Relaxed structures from a DFT study of an adlayer of Cp on Al-terminated Al3Ti(110)

They can include metastable forms and reference structures, such as a clean host or a free molecule. Learned potentials proposed many of the starting structures, and made any amorphous part.

A slab (Al88C10H10Ti24), relaxed in rev-vdW-DF2 with the first 64 atoms held:
132
Lattice="13.8447 0 0 -3.1364 13.4847 0 0 0 27.5" pbc="T T F"
Al 2.4 0.843 6
Al 9.322 0.843 6
Al 0.277 2.528 6
Al 7.2 2.528 6
Al 5.077 4.214 6
Al 11.999 4.214 6
Al 2.954 5.9 6
Al 9.877 5.9 6
Al 0.832 7.585 6
Al 7.754 7.585 6
Al -1.291 9.271 6
Al 5.631 9.271 6
Al 3.509 10.956 6
Al 10.431 10.956 6
Al 1.386 12.642 6
Al 8.309 12.642 6
Al 0 0 7.355
Ti 6.922 0 7.355
Al 4.8 1.686 7.355
Ti 11.722 1.686 7.355
Ti 2.677 3.371 7.355
Al 9.599 3.371 7.355
Al 0.554 5.057 7.355
Ti 7.477 5.057 7.355
Ti -1.568 6.742 7.355
Al 5.354 6.742 7.355
Ti 3.232 8.428 7.355
Al 10.154 8.428 7.355
Al 1.109 10.114 7.355
Ti 8.031 10.114 7.355
Ti -1.014 11.799 7.355
Al 5.909 11.799 7.355
Al 2.4 0.843 8.71
Al 9.322 0.843 8.71
Al 0.277 2.528 8.71
Al 7.2 2.528 8.71
Al 5.077 4.214 8.71
Al 11.999 4.214 8.71
Al 2.954 5.9 8.71
Al 9.877 5.9 8.71
Al 0.832 7.585 8.71
Al 7.754 7.585 8.71
Al -1.291 9.271 8.71
Al 5.631 9.271 8.71
Al 3.509 10.956 8.71
Al 10.431 10.956 8.71
Al 1.386 12.642 8.71
Al 8.309 12.642 8.71
Ti 0 0 10.066
Al 6.922 0 10.066
Ti 4.8 1.686 10.066
Al 11.722 1.686 10.066
Al 2.677 3.371 10.066
Ti 9.599 3.371 10.066
Ti 0.554 5.057 10.066
Al 7.477 5.057 10.066
Al -1.568 6.742 10.066
Ti 5.354 6.742 10.066
Al 3.232 8.428 10.066
Ti 10.154 8.428 10.066
Ti 1.109 10.114 10.066
Al 8.031 10.114 10.066
Al -1.014 11.799 10.066
Ti 5.909 11.799 10.066
Al 2.393 0.85 11.396
Al 9.324 0.837 11.412
Al 0.276 2.534 11.411
Al 7.206 2.521 11.396
Al 5.084 4.212 11.423
Al 12.002 4.218 11.417
Al 2.955 5.906 11.416
Al 9.88 5.899 11.415
Al 0.832 7.593 11.404
Al 7.756 7.576 11.414
Al -1.293 9.28 11.412
Al 5.632 9.263 11.398
Al 3.508 10.949 11.424
Al 10.428 10.957 11.416
Al 1.38 12.646 11.419
Al 8.305 12.636 11.417
Ti 11.722 1.685 12.778
Ti 2.683 3.386 12.769
Ti 7.489 5.039 12.762
Ti -1.561 6.756 12.786
Ti 3.232 8.424 12.751
Ti 8.026 10.099 12.785
Ti -1.023 11.816 12.765
Ti 3.778 13.468 12.773
Al 5.336 6.701 12.925
Al 1.131 10.155 12.933
Al 13.831 0 12.96
Al 4.8 1.689 12.983
Al 9.613 3.369 12.961
Al 0.565 5.067 12.983
Al 10.155 8.427 12.97
Al 5.895 11.786 12.986
Al 2.374 0.852 14.023
Al 7.224 2.515 14.024
Al 0.846 7.624 14.039
Al 5.629 9.234 14.027
Al 9.323 0.835 14.055
Al 0.277 2.535 14.053
Al 12.001 4.216 14.067
Al 9.877 5.892 14.065
Al 7.753 7.558 14.061
Al -1.288 9.292 14.057
Al 10.434 10.962 14.066
Al 8.309 12.638 14.066
Al 5.09 4.201 14.19
Al 2.941 5.899 14.179
Al 3.515 10.94 14.2
Al 1.381 12.668 14.182
H 0.724 10.993 16.343
C 4.922 4.868 16.356
C 3.882 5.872 16.355
H 4.058 6.947 16.38
C 2.977 10.975 16.396
C 1.658 11.552 16.37
H 5.984 5.091 16.473
C 2.655 5.211 16.633
H 3.168 9.915 16.567
C 1.798 12.949 16.573
H 4.111 0.166 16.709
H 4.808 2.664 16.75
C 4.292 3.62 16.655
H 1.683 5.694 16.739
C 3.896 12.044 16.667
C 3.181 13.238 16.748
C 2.914 3.831 16.792
H 4.976 11.936 16.76
H 6.745 0.743 16.894
H 2.164 3.063 16.967

A slab (Al88C10H10Ti24), relaxed in rev-vdW-DF2 with the first 64 atoms held:
132
Lattice="13.8447 0 0 -3.1364 13.4847 0 0 0 27.5" pbc="T T F"
Al 2.4 0.843 6
Al 9.322 0.843 6
Al 0.277 2.528 6
Al 7.2 2.528 6
Al 5.077 4.214 6
Al 11.999 4.214 6
Al 2.954 5.9 6
Al 9.877 5.9 6
Al 0.832 7.585 6
Al 7.754 7.585 6
Al -1.291 9.271 6
Al 5.631 9.271 6
Al 3.509 10.956 6
Al 10.431 10.956 6
Al 1.386 12.642 6
Al 8.309 12.642 6
Al 0 0 7.355
Ti 6.922 0 7.355
Al 4.8 1.686 7.355
Ti 11.722 1.686 7.355
Ti 2.677 3.371 7.355
Al 9.599 3.371 7.355
Al 0.554 5.057 7.355
Ti 7.477 5.057 7.355
Ti -1.568 6.742 7.355
Al 5.354 6.742 7.355
Ti 3.232 8.428 7.355
Al 10.154 8.428 7.355
Al 1.109 10.114 7.355
Ti 8.031 10.114 7.355
Ti -1.014 11.799 7.355
Al 5.909 11.799 7.355
Al 2.4 0.843 8.71
Al 9.322 0.843 8.71
Al 0.277 2.528 8.71
Al 7.2 2.528 8.71
Al 5.077 4.214 8.71
Al 11.999 4.214 8.71
Al 2.954 5.9 8.71
Al 9.877 5.9 8.71
Al 0.832 7.585 8.71
Al 7.754 7.585 8.71
Al -1.291 9.271 8.71
Al 5.631 9.271 8.71
Al 3.509 10.956 8.71
Al 10.431 10.956 8.71
Al 1.386 12.642 8.71
Al 8.309 12.642 8.71
Ti 0 0 10.066
Al 6.922 0 10.066
Ti 4.8 1.686 10.066
Al 11.722 1.686 10.066
Al 2.677 3.371 10.066
Ti 9.599 3.371 10.066
Ti 0.554 5.057 10.066
Al 7.477 5.057 10.066
Al -1.568 6.742 10.066
Ti 5.354 6.742 10.066
Al 3.232 8.428 10.066
Ti 10.154 8.428 10.066
Ti 1.109 10.114 10.066
Al 8.031 10.114 10.066
Al -1.014 11.799 10.066
Ti 5.909 11.799 10.066
Al 2.394 0.843 11.401
Al 9.319 0.844 11.414
Al 0.277 2.528 11.412
Al 7.2 2.529 11.411
Al 5.08 4.212 11.415
Al 12.005 4.214 11.402
Al 2.959 5.901 11.417
Al 9.887 5.904 11.422
Al 0.837 7.587 11.414
Al 7.759 7.59 11.421
Al -1.291 9.271 11.414
Al 5.631 9.271 11.389
Al 3.504 10.952 11.418
Al 10.425 10.954 11.415
Al 1.376 12.638 11.425
Al 8.304 12.641 11.417
Ti 11.721 1.686 12.779
Ti 2.678 3.372 12.778
Ti 7.49 5.067 12.766
Ti -1.551 6.742 12.773
Ti 3.243 8.427 12.766
Ti 8.019 10.116 12.765
Ti -1.033 11.8 12.771
Ti 3.773 13.475 12.766
Al 10.132 8.4 12.93
Al 1.131 10.144 12.933
Al 13.831 0.001 12.963
Al 4.794 1.673 12.983
Al 9.605 3.382 12.981
Al 0.567 5.057 12.962
Al 5.368 6.739 12.972
Al 5.896 11.804 12.97
Al 2.376 0.844 14.034
Al 7.199 2.529 14.05
Al 12.022 4.218 14.036
Al 5.629 9.27 14.009
Al 9.31 0.842 14.057
Al 0.276 2.53 14.06
Al 5.089 4.217 14.058
Al 2.962 5.904 14.067
Al 0.841 7.589 14.062
Al -1.29 9.274 14.063
Al 10.42 10.951 14.063
Al 8.3 12.638 14.068
Al 9.882 5.881 14.187
Al 7.74 7.579 14.187
Al 3.528 10.969 14.181
Al 1.377 12.656 14.195
C 9.678 6.701 16.35
H 10.71 7.047 16.41
C 8.521 7.571 16.35
H 8.571 8.657 16.432
H 2.374 9.908 16.368
C 2.571 10.98 16.351
C 1.554 12.008 16.363
H 0.49 11.809 16.492
C 9.214 5.387 16.643
C 7.388 6.758 16.65
C 3.814 11.612 16.619
H 9.844 4.503 16.745
H 6.362 7.114 16.745
H 4.775 11.106 16.724
C 2.215 13.242 16.664
H 4.861 0.726 16.761
C 7.814 5.427 16.798
C 3.588 12.999 16.788
H 7.493 0.264 16.961
H 7.171 4.568 16.976

A slab (Al88C15H15Ti24), relaxed in rev-vdW-DF2 with the first 64 atoms held:
142
Lattice="13.8447 0 0 -3.1364 13.4847 0 0 0 27.5" pbc="T T F"
Al 2.4 0.843 6
Al 9.322 0.843 6
Al 0.277 2.528 6
Al 7.2 2.528 6
Al 5.077 4.214 6
Al 11.999 4.214 6
Al 2.954 5.9 6
Al 9.877 5.9 6
Al 0.832 7.585 6
Al 7.754 7.585 6
Al -1.291 9.271 6
Al 5.631 9.271 6
Al 3.509 10.956 6
Al 10.431 10.956 6
Al 1.386 12.642 6
Al 8.309 12.642 6
Al 0 0 7.355
Ti 6.922 0 7.355
Al 4.8 1.686 7.355
Ti 11.722 1.686 7.355
Ti 2.677 3.371 7.355
Al 9.599 3.371 7.355
Al 0.554 5.057 7.355
Ti 7.477 5.057 7.355
Ti -1.568 6.742 7.355
Al 5.354 6.742 7.355
Ti 3.232 8.428 7.355
Al 10.154 8.428 7.355
Al 1.109 10.114 7.355
Ti 8.031 10.114 7.355
Ti -1.014 11.799 7.355
Al 5.909 11.799 7.355
Al 2.4 0.843 8.71
Al 9.322 0.843 8.71
Al 0.277 2.528 8.71
Al 7.2 2.528 8.71
Al 5.077 4.214 8.71
Al 11.999 4.214 8.71
Al 2.954 5.9 8.71
Al 9.877 5.9 8.71
Al 0.832 7.585 8.71
Al 7.754 7.585 8.71
Al -1.291 9.271 8.71
Al 5.631 9.271 8.71
Al 3.509 10.956 8.71
Al 10.431 10.956 8.71
Al 1.386 12.642 8.71
Al 8.309 12.642 8.71
Ti 0 0 10.066
Al 6.922 0 10.066
Ti 4.8 1.686 10.066
Al 11.722 1.686 10.066
Al 2.677 3.371 10.066
Ti 9.599 3.371 10.066
Ti 0.554 5.057 10.066
Al 7.477 5.057 10.066
Al -1.568 6.742 10.066
Ti 5.354 6.742 10.066
Al 3.232 8.428 10.066
Ti 10.154 8.428 10.066
Ti 1.109 10.114 10.066
Al 8.031 10.114 10.066
Al -1.014 11.799 10.066
Ti 5.909 11.799 10.066
Al 2.402 0.839 11.394
Al 9.315 0.845 11.411
Al 0.281 2.524 11.425
Al 7.202 2.532 11.418
Al 5.082 4.218 11.417
Al 12 4.216 11.415
Al 2.958 5.893 11.414
Al 9.882 5.904 11.402
Al 0.837 7.578 11.393
Al 7.759 7.589 11.394
Al -1.285 9.265 11.423
Al 5.635 9.27 11.424
Al 3.501 10.956 11.422
Al 10.426 10.961 11.416
Al 1.383 12.642 11.392
Al 8.301 12.643 11.398
Ti -1.562 6.735 12.747
Ti 8.034 10.118 12.747
Ti 6.907 0.002 12.762
Ti 11.719 1.688 12.776
Ti 2.687 3.357 12.759
Ti 7.487 5.067 12.783
Ti 3.238 8.426 12.782
Ti -1.025 11.785 12.776
Al 0.533 5.01 12.93
Al 10.188 8.467 12.931
Al 5.867 11.761 12.942
Al 13.84 0 12.991
Al 4.809 1.695 12.951
Al 9.606 3.375 12.984
Al 5.361 6.754 12.99
Al 1.102 10.105 12.99
Al 2.419 0.836 14.019
Al 9.901 5.932 14.034
Al 0.838 7.546 14.016
Al 7.785 7.598 14.019
Al 8.268 12.626 14.026
Al 1.381 12.661 14.016
Al 9.306 0.836 14.051
Al 7.195 2.52 14.069
Al 5.075 4.205 14.067
Al 2.953 5.876 14.058
Al 0.291 2.517 14.197
Al 11.981 4.206 14.177
Al -1.286 9.242 14.198
Al 5.651 9.265 14.201
Al 3.481 10.952 14.191
Al 10.421 10.974 14.18
H -0.52 5.237 16.344
H 9.841 9.171 16.341
H 5.297 11.878 16.34
C 0.144 3.084 16.372
C -0.792 4.183 16.363
C -1.757 9.275 16.407
C 5.52 9.642 16.434
C 10.743 9.779 16.385
C 4.83 10.896 16.395
H 1.218 3.206 16.525
C 3.442 10.632 16.536
C 11.763 3.646 16.609
H -1.508 8.228 16.585
H 6.589 9.544 16.62
C 10.807 11.184 16.566
C 13.234 1.9 16.665
H 10.845 4.223 16.726
C 4.532 8.622 16.667
C 3.278 9.221 16.713
H 0.192 10.345 16.747
C -0.893 10.396 16.662
H 2.679 11.392 16.709
C -1.669 11.55 16.735
H 9.947 11.838 16.715
H -0.193 0.897 16.757
C 11.885 2.242 16.779
H 4.739 7.556 16.753
H 2.327 8.704 16.829
H 11.06 1.552 16.941
H -1.295 12.563 16.868

A slab (Al88C15H15Ti24), relaxed in rev-vdW-DF2 with the first 64 atoms held:
142
Lattice="13.8447 0 0 -3.1364 13.4847 0 0 0 27.5" pbc="T T F"
Al 2.4 0.843 6
Al 9.322 0.843 6
Al 0.277 2.528 6
Al 7.2 2.528 6
Al 5.077 4.214 6
Al 11.999 4.214 6
Al 2.954 5.9 6
Al 9.877 5.9 6
Al 0.832 7.585 6
Al 7.754 7.585 6
Al -1.291 9.271 6
Al 5.631 9.271 6
Al 3.509 10.956 6
Al 10.431 10.956 6
Al 1.386 12.642 6
Al 8.309 12.642 6
Al 0 0 7.355
Ti 6.922 0 7.355
Al 4.8 1.686 7.355
Ti 11.722 1.686 7.355
Ti 2.677 3.371 7.355
Al 9.599 3.371 7.355
Al 0.554 5.057 7.355
Ti 7.477 5.057 7.355
Ti -1.568 6.742 7.355
Al 5.354 6.742 7.355
Ti 3.232 8.428 7.355
Al 10.154 8.428 7.355
Al 1.109 10.114 7.355
Ti 8.031 10.114 7.355
Ti -1.014 11.799 7.355
Al 5.909 11.799 7.355
Al 2.4 0.843 8.71
Al 9.322 0.843 8.71
Al 0.277 2.528 8.71
Al 7.2 2.528 8.71
Al 5.077 4.214 8.71
Al 11.999 4.214 8.71
Al 2.954 5.9 8.71
Al 9.877 5.9 8.71
Al 0.832 7.585 8.71
Al 7.754 7.585 8.71
Al -1.291 9.271 8.71
Al 5.631 9.271 8.71
Al 3.509 10.956 8.71
Al 10.431 10.956 8.71
Al 1.386 12.642 8.71
Al 8.309 12.642 8.71
Ti 0 0 10.066
Al 6.922 0 10.066
Ti 4.8 1.686 10.066
Al 11.722 1.686 10.066
Al 2.677 3.371 10.066
Ti 9.599 3.371 10.066
Ti 0.554 5.057 10.066
Al 7.477 5.057 10.066
Al -1.568 6.742 10.066
Ti 5.354 6.742 10.066
Al 3.232 8.428 10.066
Ti 10.154 8.428 10.066
Ti 1.109 10.114 10.066
Al 8.031 10.114 10.066
Al -1.014 11.799 10.066
Ti 5.909 11.799 10.066
Al 2.405 0.847 11.393
Al 9.327 0.835 11.391
Al 0.28 2.526 11.423
Al 7.207 2.524 11.423
Al 5.072 4.22 11.419
Al 11.991 4.213 11.424
Al 2.946 5.901 11.394
Al 9.873 5.9 11.39
Al 0.824 7.587 11.412
Al 7.756 7.581 11.393
Al -1.289 9.275 11.417
Al 5.634 9.265 11.426
Al 3.508 10.958 11.415
Al 10.436 10.961 11.417
Al 1.391 12.647 11.4
Al 8.312 12.635 11.414
Ti 2.678 3.375 12.746
Ti 3.792 13.477 12.747
Ti 11.729 1.683 12.783
Ti 7.466 5.042 12.778
Ti 12.261 6.747 12.759
Ti 3.227 8.431 12.776
Ti 8.041 10.1 12.759
Ti -1.004 11.809 12.783
Al 4.839 1.73 12.941
Al 0.509 5.015 12.948
Al 5.884 11.748 12.934
Al 0.007 0.01 12.988
Al 9.596 3.364 12.989
Al 5.348 6.741 12.991
Al 10.163 8.439 12.951
Al 1.114 10.117 12.983
Al 9.329 0.8 14.011
Al 2.434 0.861 14.017
Al 2.912 5.886 14.018
Al 9.869 5.919 14.011
Al 7.772 7.58 14.018
Al 1.411 12.676 14.031
Al 0.811 7.576 14.052
Al -1.297 9.263 14.069
Al 10.429 10.948 14.067
Al 8.306 12.615 14.058
Al 0.294 2.515 14.199
Al 7.211 2.501 14.198
Al 5.062 4.229 14.19
Al 11.975 4.217 14.198
Al 5.642 9.258 14.2
Al 3.487 10.948 14.178
H 0.285 4.946 16.346
H 4.95 11.942 16.342
H 4.741 2.094 16.356
C 5.524 2.849 16.412
C -0.337 4.055 16.41
C 5.484 9.753 16.387
C 4.617 10.905 16.372
C 6.93 2.593 16.452
C 0.131 2.71 16.477
C 12.086 4.028 16.494
C 5.333 4.252 16.52
H 6.559 9.812 16.562
C 3.293 10.449 16.592
H 7.361 1.612 16.653
C 12.829 1.865 16.676
H 1.166 2.431 16.673
C 11.691 2.659 16.683
C 7.586 3.857 16.66
H 8.663 4.002 16.739
H 4.374 4.736 16.706
C 6.623 4.856 16.691
H 11.469 4.905 16.693
C 4.654 8.615 16.666
H 2.415 11.082 16.718
H 12.857 0.78 16.764
H 10.665 2.307 16.776
H 6.814 5.923 16.791
H 5.006 7.588 16.756
C 3.329 9.037 16.762
H 2.462 8.398 16.914

A slab (Al88C15H15Ti24), relaxed in rev-vdW-DF2 with the first 64 atoms held:
142
Lattice="13.8447 0 0 -3.1364 13.4847 0 0 0 27.5" pbc="T T F"
Al 2.4 0.843 6
Al 9.322 0.843 6
Al 0.277 2.528 6
Al 7.2 2.528 6
Al 5.077 4.214 6
Al 11.999 4.214 6
Al 2.954 5.9 6
Al 9.877 5.9 6
Al 0.832 7.585 6
Al 7.754 7.585 6
Al -1.291 9.271 6
Al 5.631 9.271 6
Al 3.509 10.956 6
Al 10.431 10.956 6
Al 1.386 12.642 6
Al 8.309 12.642 6
Al 0 0 7.355
Ti 6.922 0 7.355
Al 4.8 1.686 7.355
Ti 11.722 1.686 7.355
Ti 2.677 3.371 7.355
Al 9.599 3.371 7.355
Al 0.554 5.057 7.355
Ti 7.477 5.057 7.355
Ti -1.568 6.742 7.355
Al 5.354 6.742 7.355
Ti 3.232 8.428 7.355
Al 10.154 8.428 7.355
Al 1.109 10.114 7.355
Ti 8.031 10.114 7.355
Ti -1.014 11.799 7.355
Al 5.909 11.799 7.355
Al 2.4 0.843 8.71
Al 9.322 0.843 8.71
Al 0.277 2.528 8.71
Al 7.2 2.528 8.71
Al 5.077 4.214 8.71
Al 11.999 4.214 8.71
Al 2.954 5.9 8.71
Al 9.877 5.9 8.71
Al 0.832 7.585 8.71
Al 7.754 7.585 8.71
Al -1.291 9.271 8.71
Al 5.631 9.271 8.71
Al 3.509 10.956 8.71
Al 10.431 10.956 8.71
Al 1.386 12.642 8.71
Al 8.309 12.642 8.71
Ti 0 0 10.066
Al 6.922 0 10.066
Ti 4.8 1.686 10.066
Al 11.722 1.686 10.066
Al 2.677 3.371 10.066
Ti 9.599 3.371 10.066
Ti 0.554 5.057 10.066
Al 7.477 5.057 10.066
Al -1.568 6.742 10.066
Ti 5.354 6.742 10.066
Al 3.232 8.428 10.066
Ti 10.154 8.428 10.066
Ti 1.109 10.114 10.066
Al 8.031 10.114 10.066
Al -1.014 11.799 10.066
Ti 5.909 11.799 10.066
Al 2.402 0.839 11.396
Al 9.315 0.845 11.411
Al 0.281 2.526 11.421
Al 7.201 2.532 11.418
Al 5.081 4.218 11.417
Al 12.001 4.217 11.419
Al 2.958 5.893 11.412
Al 9.882 5.905 11.402
Al 0.836 7.578 11.397
Al 7.758 7.589 11.394
Al -1.287 9.265 11.422
Al 5.634 9.27 11.425
Al 3.502 10.957 11.421
Al 10.425 10.958 11.415
Al 1.383 12.642 11.392
Al 8.3 12.643 11.4
Ti -1.562 6.738 12.748
Ti 8.033 10.117 12.748
Ti 6.907 0.003 12.762
Ti 11.719 1.687 12.774
Ti 2.685 3.358 12.762
Ti 7.487 5.066 12.783
Ti 3.236 8.427 12.783
Ti -1.024 11.787 12.772
Al 0.535 5.014 12.925
Al 10.185 8.463 12.924
Al 5.868 11.763 12.942
Al 4.807 1.695 12.952
Al 9.608 3.375 12.988
Al 5.361 6.755 12.989
Al 1.102 10.107 12.99
Al 10.703 13.482 12.991
Al 2.417 0.839 14.025
Al 9.896 5.928 14.037
Al 0.834 7.548 14.025
Al 7.784 7.598 14.02
Al 8.27 12.626 14.03
Al 1.379 12.661 14.017
Al 9.308 0.837 14.053
Al 7.194 2.52 14.069
Al 5.073 4.206 14.068
Al 2.953 5.881 14.056
Al 0.283 2.51 14.183
Al 11.989 4.213 14.183
Al -1.286 9.25 14.193
Al 5.65 9.266 14.202
Al 3.48 10.952 14.189
Al 10.42 10.969 14.173
C 0.094 3.293 16.349
H 5.249 11.895 16.339
H 1.131 3.62 16.418
C 12.797 4.183 16.357
H -0.978 5.268 16.43
C -1.905 9.283 16.375
H 9.697 9.49 16.356
C 5.516 9.663 16.429
C 10.673 9.974 16.362
C 4.801 10.904 16.392
H -1.805 8.207 16.522
C 3.42 10.613 16.541
C -0.395 1.987 16.643
H 6.588 9.587 16.615
C 10.934 11.347 16.608
H 0.221 1.092 16.739
C 11.651 3.392 16.657
C 4.549 8.625 16.669
C 3.284 9.2 16.719
C -0.9 10.264 16.665
H 2.64 11.356 16.708
H 10.177 12.123 16.721
C 12.053 2.051 16.801
H 10.631 3.765 16.755
H 4.777 7.563 16.755
H 2.345 8.664 16.839
H 0.166 10.062 16.758
C -1.512 11.515 16.776
H -1.001 12.462 16.937
H 11.391 1.206 16.978

A slab (Al88C15H15Ti24), relaxed in rev-vdW-DF2 with the first 64 atoms held:
142
Lattice="13.8447 0 0 -3.1364 13.4847 0 0 0 27.5" pbc="T T F"
Al 2.4 0.843 6
Al 9.322 0.843 6
Al 0.277 2.528 6
Al 7.2 2.528 6
Al 5.077 4.214 6
Al 11.999 4.214 6
Al 2.954 5.9 6
Al 9.877 5.9 6
Al 0.832 7.585 6
Al 7.754 7.585 6
Al -1.291 9.271 6
Al 5.631 9.271 6
Al 3.509 10.956 6
Al 10.431 10.956 6
Al 1.386 12.642 6
Al 8.309 12.642 6
Al 0 0 7.355
Ti 6.922 0 7.355
Al 4.8 1.686 7.355
Ti 11.722 1.686 7.355
Ti 2.677 3.371 7.355
Al 9.599 3.371 7.355
Al 0.554 5.057 7.355
Ti 7.477 5.057 7.355
Ti -1.568 6.742 7.355
Al 5.354 6.742 7.355
Ti 3.232 8.428 7.355
Al 10.154 8.428 7.355
Al 1.109 10.114 7.355
Ti 8.031 10.114 7.355
Ti -1.014 11.799 7.355
Al 5.909 11.799 7.355
Al 2.4 0.843 8.71
Al 9.322 0.843 8.71
Al 0.277 2.528 8.71
Al 7.2 2.528 8.71
Al 5.077 4.214 8.71
Al 11.999 4.214 8.71
Al 2.954 5.9 8.71
Al 9.877 5.9 8.71
Al 0.832 7.585 8.71
Al 7.754 7.585 8.71
Al -1.291 9.271 8.71
Al 5.631 9.271 8.71
Al 3.509 10.956 8.71
Al 10.431 10.956 8.71
Al 1.386 12.642 8.71
Al 8.309 12.642 8.71
Ti 0 0 10.066
Al 6.922 0 10.066
Ti 4.8 1.686 10.066
Al 11.722 1.686 10.066
Al 2.677 3.371 10.066
Ti 9.599 3.371 10.066
Ti 0.554 5.057 10.066
Al 7.477 5.057 10.066
Al -1.568 6.742 10.066
Ti 5.354 6.742 10.066
Al 3.232 8.428 10.066
Ti 10.154 8.428 10.066
Ti 1.109 10.114 10.066
Al 8.031 10.114 10.066
Al -1.014 11.799 10.066
Ti 5.909 11.799 10.066
Al 2.399 0.846 11.391
Al 9.33 0.841 11.414
Al 0.281 2.528 11.394
Al 7.208 2.525 11.391
Al 5.084 4.209 11.423
Al 12.005 4.212 11.426
Al 2.948 5.903 11.418
Al 9.874 5.899 11.415
Al 0.828 7.593 11.396
Al 7.75 7.579 11.401
Al -1.294 9.277 11.411
Al 5.628 9.265 11.394
Al 3.511 10.954 11.424
Al 10.428 10.953 11.417
Al 8.305 12.636 11.417
Al 1.385 12.65 11.422
Ti 7.486 5.052 12.747
Ti 3.228 8.425 12.746
Ti 11.738 1.679 12.759
Ti 2.689 3.385 12.778
Ti 12.273 6.746 12.776
Ti 8.024 10.102 12.783
Ti -1.02 11.814 12.761
Ti 3.789 13.479 12.782
Al 9.643 3.405 12.932
Al 5.321 6.696 12.938
Al 1.137 10.165 12.944
Al 4.807 1.693 12.989
Al 0.554 5.062 12.991
Al 10.151 8.421 12.984
Al 5.899 11.789 12.989
Al 10.7 13.474 12.951
Al 2.38 0.844 14.014
Al 0.288 2.512 14.019
Al 7.242 2.531 14.011
Al 0.837 7.63 14.021
Al 7.727 7.553 14.032
Al 5.623 9.236 14.019
Al 9.347 0.85 14.058
Al -1.288 9.29 14.051
Al 10.438 10.963 14.069
Al 8.317 12.646 14.067
Al 5.108 4.212 14.199
Al 12.014 4.206 14.199
Al 2.935 5.909 14.187
Al 9.88 5.921 14.177
Al 3.52 10.94 14.201
Al 1.383 12.67 14.192
H 9.216 4.323 16.341
H 4.848 6.766 16.348
H 0.95 10.62 16.34
C 11.468 4.239 16.38
C 4.97 4.524 16.439
C 10.164 4.859 16.367
C 4.336 5.806 16.405
C 3.164 10.999 16.444
C 1.773 11.33 16.399
H 11.628 3.173 16.548
C 2.937 5.603 16.533
C 1.659 12.741 16.524
H 6.033 4.38 16.634
C 10.347 6.245 16.6
H 3.542 9.994 16.634
H 4.097 2.473 16.744
C 3.937 3.546 16.662
C 2.711 4.198 16.705
C 12.416 5.279 16.668
H 2.206 6.393 16.711
H 9.551 6.98 16.721
C 3.886 12.223 16.669
H 0.725 13.273 16.705
C 2.977 13.273 16.705
H 6.357 0.844 16.814
H 1.739 3.722 16.815
H -0.351 5.14 16.759
C 11.736 6.492 16.772
H 4.969 12.306 16.755
H -1.657 7.469 16.93
